Relaxed structures: I4/mmm Ba2PbO4(001) on Fm-3m SnF3(100)

2 cells of Ba2PbO4(001) on 1 of SnF3(100), with [110] along [011]; the film is strained by +0.7% and +0.7% in the plane and −0.3% along its normal. The learned potential PET-MAD placed the film on the substrate, for up to three pairs of terminations. DFT then relaxed up to 6 Å on each side of the interface, with the rest of the substrate held and the rest of the film rigid, and the same atoms of each slab alone.

The interface (12 Ba, 30 F, 24 O, 6 Pb and 10 Sn atoms), relaxed in r2SCAN+rVV10:
82
Lattice="6.1395 0 0 0 6.1395 0 0 0 51.2" pbc="T T F"
F 6.086 0.199 6.575
F 1.417 4.397 8.195
F 4.707 4.386 8.231
Sn 3.081 2.627 8.257
Sn 6.131 5.793 8.404
F 1.4 1.028 8.866
F 4.718 1.019 8.904
F 0.011 5.295 10.326
F 3.069 3.047 10.4
Sn 0 0 12.43
F 1.667 1.667 12.43
F 4.472 1.667 12.43
Sn 3.07 3.07 12.43
F 1.667 4.472 12.43
F 4.472 4.472 12.43
F 3.07 3.07 14.413
F 0 0 14.788
Sn 0 0 16.771
F 1.402 1.402 16.771
F 4.737 1.402 16.771
Sn 3.07 3.07 16.771
F 1.402 4.737 16.771
F 4.737 4.737 16.771
F 0 0 18.754
F 3.07 3.07 19.129
Sn 0 0 21.112
F 1.667 1.667 21.112
F 4.472 1.667 21.112
Sn 3.07 3.07 21.112
F 1.667 4.472 21.112
F 4.472 4.472 21.112
F 3.016 3.025 23.049
F 1.406 0.028 23.35
F 5.332 0.773 24.864
F 0.863 2.415 24.925
Sn 4.74 3.001 24.965
Sn 1.267 0.384 25.238
F 3.006 1.498 25.533
F 0.156 4.822 25.625
F 2.717 5.088 25.633
O 4.685 3.046 27.116
O 1.042 0.648 27.198
Ba 4.493 0.111 27.296
Ba 1.54 3.3 27.299
O 2.978 4.816 29.082
O 6.079 4.786 29.239
Pb 1.424 0.214 29.341
O 2.979 1.707 29.286
Pb 4.548 3.226 29.285
O 6.05 1.712 29.646
Ba 4.449 0.11 31.198
Ba 1.516 3.327 31.198
O 4.364 3.432 31.418
O 1.6 0.011 31.47
O 4.515 0.185 33.742
O 1.445 3.255 33.742
Ba 1.444 0.187 33.991
Ba 4.514 3.256 33.991
Pb 4.515 0.185 35.896
O 2.979 1.72 35.895
O 6.049 1.72 35.896
Pb 1.445 3.255 35.896
O 2.979 4.79 35.896
O 6.049 4.79 35.895
Ba 1.445 0.186 37.8
Ba 4.515 3.256 37.8
O 4.514 0.185 38.051
O 1.444 3.255 38.051
O 1.446 0.189 40.341
O 4.516 3.259 40.341
Ba 4.508 0.183 40.58
Ba 1.439 3.252 40.58
Pb 1.446 0.185 42.49
O 2.979 1.722 42.5
O 6.044 1.714 42.499
Pb 4.516 3.255 42.49
O 2.975 4.784 42.499
O 6.048 4.792 42.5
Ba 4.519 0.183 44.38
Ba 1.449 3.253 44.38
O 1.444 0.185 44.611
O 4.513 3.255 44.611

The strained slab of I4/mmm Ba2PbO4(001) alone (12 Ba, 24 O and 6 Pb atoms), relaxed in r2SCAN+rVV10:
42
Lattice="6.1395 0 0 0 6.1395 0 0 0 30.72" pbc="T T F"
O 1.697 0.437 6.661
O 4.236 2.988 6.661
Ba 4.383 0.296 6.871
Ba 1.539 3.144 6.872
O 6.011 4.808 8.453
O 6.06 1.741 8.736
O 2.94 4.759 8.745
Pb 1.428 0.177 8.751
Pb 4.503 3.252 8.751
O 2.988 1.693 9.039
Ba 4.566 0.115 10.658
Ba 1.377 3.301 10.658
O 1.248 0.008 10.89
O 4.678 3.426 10.89
O 4.503 0.175 13.19
O 1.433 3.245 13.19
Ba 1.433 0.177 13.439
Ba 4.502 3.247 13.439
Pb 4.503 0.175 15.344
O 2.968 1.71 15.343
O 6.037 1.71 15.344
Pb 1.433 3.245 15.344
O 2.968 4.78 15.344
O 6.037 4.78 15.343
Ba 1.434 0.176 17.248
Ba 4.503 3.246 17.248
O 4.502 0.175 17.499
O 1.432 3.245 17.499
O 1.435 0.179 19.789
O 4.504 3.249 19.789
Ba 4.497 0.173 20.027
Ba 1.427 3.243 20.027
Pb 1.434 0.176 21.938
O 2.967 1.712 21.948
O 6.033 1.705 21.947
Pb 4.504 3.245 21.938
O 2.963 4.774 21.947
O 6.037 4.782 21.948
Ba 4.507 0.174 23.828
Ba 1.437 3.243 23.828
O 1.432 0.176 24.059
O 4.501 3.246 24.059
